Relaxed structures: Fm-3m CaSe(100) on I4/m Ba2CaWO6(001)

2 cells of CaSe(100) on 1 of Ba2CaWO6(001), with [010] along [100]; the film is strained by +0.1% and +0.1% in the plane and +0.2% along its normal. The learned potential PET-MAD placed the film on the substrate, for up to three pairs of terminations. DFT then relaxed up to 6 Å on each side of the interface, with the rest of the substrate held and the rest of the film rigid, and the same atoms of each slab alone.

The interface (10 Ba, 19 Ca, 30 O, 14 Se and 5 W atoms), relaxed in r2SCAN+rVV10:
78
Lattice="5.9248 0 0 0 5.9248 0 0 0 53.76" pbc="T T F"
Ca 2.965 2.96 7.115
O 1.341 1.306 7.285
O 4.62 1.337 7.295
O 1.31 4.583 7.301
O 4.59 4.616 7.302
W 0.003 0 7.504
O 0.006 0.006 9.309
Ba 2.967 0 9.28
Ba 0.004 2.962 9.278
O 2.962 2.955 9.467
O 4.269 1.552 11.432
O 1.556 1.654 11.43
W 2.962 2.96 11.403
O 4.37 4.267 11.423
O 1.655 4.366 11.426
Ca 0 5.922 11.509
O 2.962 2.962 13.352
Ba 2.962 0 13.526
Ba 0 2.962 13.526
O 0 0 13.7
W 0 0 15.621
O 1.396 1.32 15.621
O 4.605 1.396 15.621
Ca 2.962 2.962 15.621
O 1.32 4.529 15.621
O 4.529 4.605 15.621
O 0 0 17.543
Ba 2.962 0 17.717
Ba 0 2.962 17.717
O 2.962 2.962 17.891
Ca 0 0 19.812
O 1.566 1.643 19.812
O 4.282 1.566 19.812
W 2.962 2.962 19.812
O 4.359 4.282 19.812
O 1.643 4.359 19.812
O 2.964 2.965 21.732
Ba 2.963 0.001 21.873
Ba 0.001 2.964 21.873
O 5.913 5.907 22.07
O 1.363 1.355 23.943
W 0.001 0.001 23.996
O 4.578 1.37 23.96
O 1.358 4.568 23.969
O 4.562 4.575 23.985
Ca 2.966 2.968 24.073
O 0.009 0.014 25.93
Ba 2.959 0.043 25.865
Ba 0.028 2.956 25.864
O 2.903 2.872 26.367
Ca 2.94 2.927 28.629
Se 5.9 2.937 28.968
Se 2.946 5.887 28.969
Ca 5.91 5.901 28.968
Se 2.942 2.93 31.847
Ca 5.904 2.933 31.897
Ca 2.944 5.893 31.897
Se 5.906 5.896 31.865
Ca 2.943 2.932 34.827
Se 5.905 2.932 34.827
Se 2.943 5.894 34.827
Ca 5.905 5.894 34.827
Se 2.943 2.932 37.793
Ca 5.905 2.932 37.793
Ca 2.943 5.894 37.793
Se 5.905 5.894 37.793
Ca 2.943 2.932 40.759
Se 5.905 2.932 40.759
Se 2.943 5.894 40.759
Ca 5.905 5.894 40.759
Se 2.943 2.934 43.696
Ca 5.908 2.934 43.737
Ca 2.946 5.896 43.737
Se 5.906 5.896 43.696
Ca 2.946 2.934 46.589
Ca 5.908 5.897 46.589
Se 5.908 2.935 46.702
Se 2.946 5.898 46.702

The strained slab of Fm-3m CaSe(100) alone (14 Ca and 14 Se atoms), relaxed in r2SCAN+rVV10:
28
Lattice="5.9248 0 0 0 5.9248 0 0 0 32" pbc="T T F"
Se 5.909 2.941 7.091
Se 2.947 5.903 7.091
Ca 2.947 2.94 7.204
Ca 5.909 5.903 7.204
Se 2.946 2.939 10.097
Ca 5.909 2.939 10.057
Ca 2.947 5.9 10.056
Se 5.908 5.902 10.096
Ca 2.946 2.938 13.034
Se 5.908 2.938 13.034
Se 2.946 5.901 13.034
Ca 5.908 5.901 13.034
Se 2.946 2.938 16
Ca 5.908 2.938 16
Ca 2.946 5.901 16
Se 5.908 5.901 16
Ca 2.946 2.938 18.967
Se 5.908 2.938 18.967
Se 2.946 5.901 18.967
Ca 5.908 5.901 18.967
Se 2.946 2.94 21.903
Ca 5.911 2.94 21.945
Ca 2.949 5.902 21.945
Se 5.909 5.902 21.903
Ca 2.949 2.94 24.796
Ca 5.911 5.903 24.796
Se 5.911 2.941 24.909
Se 2.948 5.904 24.909

The interface (10 Ba, 19 Ca, 30 O, 14 Se and 5 W atoms), relaxed in r2SCAN+rVV10:
78
Lattice="5.9248 0 0 0 5.9248 0 0 0 53.76" pbc="T T F"
O 0.256 5.586 7.188
O 2.94 3.073 7.539
Ba 5.882 3.109 7.478
Ba 2.755 5.875 7.489
Ca 5.881 0.01 9.415
O 4.086 1.411 9.392
O 1.399 1.8 9.407
W 2.94 2.955 9.454
O 4.487 4.112 9.52
O 1.785 4.493 9.574
O 2.956 2.867 11.384
Ba 2.966 0.006 11.608
Ba 0.012 2.97 11.601
O 5.916 0.013 11.745
W 0 0 13.665
O 1.396 1.32 13.665
O 4.605 1.396 13.665
Ca 2.962 2.962 13.665
O 1.32 4.529 13.665
O 4.529 4.605 13.665
O 0 0 15.586
Ba 2.962 0 15.76
Ba 0 2.962 15.76
O 2.962 2.962 15.934
Ca 0 0 17.856
O 1.566 1.643 17.856
O 4.282 1.566 17.856
W 2.962 2.962 17.856
O 4.359 4.282 17.856
O 1.643 4.359 17.856
O 2.962 2.962 19.777
Ba 2.962 0 19.951
Ba 0 2.962 19.951
O 0 0 20.125
W 5.924 -0.001 22.046
O 1.459 1.251 22.045
O 4.673 1.46 22.041
Ca 2.962 2.962 22.037
O 1.25 4.465 22.043
O 4.464 4.673 22.04
O 5.92 5.923 23.976
Ba 2.961 0 24.134
Ba 5.924 2.962 24.134
O 2.969 2.96 24.313
W 2.963 2.96 26.204
O 3.936 1.31 26.276
O 1.315 1.982 26.267
O 4.613 3.933 26.278
O 1.986 4.607 26.269
Ca 5.924 5.923 26.258
Ca 2.962 0.002 28.449
Ca 5.918 2.963 28.45
Se 2.956 2.963 28.853
Se 5.924 0.001 28.96
Se 2.96 0 31.661
Se 5.921 2.963 31.661
Ca 5.922 0 31.785
Ca 2.959 2.963 31.767
Ca 2.96 0 34.671
Se 5.922 0 34.671
Se 2.96 2.963 34.671
Ca 5.922 2.963 34.671
Se 2.96 0 37.638
Ca 5.922 0 37.638
Ca 2.96 2.963 37.638
Se 5.922 2.963 37.638
Ca 2.96 0 40.604
Se 5.922 0 40.604
Se 2.96 2.963 40.604
Ca 5.922 2.963 40.604
Se 2.96 0.002 43.541
Se 5.923 2.964 43.541
Ca 0 0.002 43.582
Ca 2.963 2.964 43.582
Ca 2.963 0.002 46.434
Ca 0 2.965 46.434
Se 0 0.003 46.547
Se 2.962 2.966 46.547
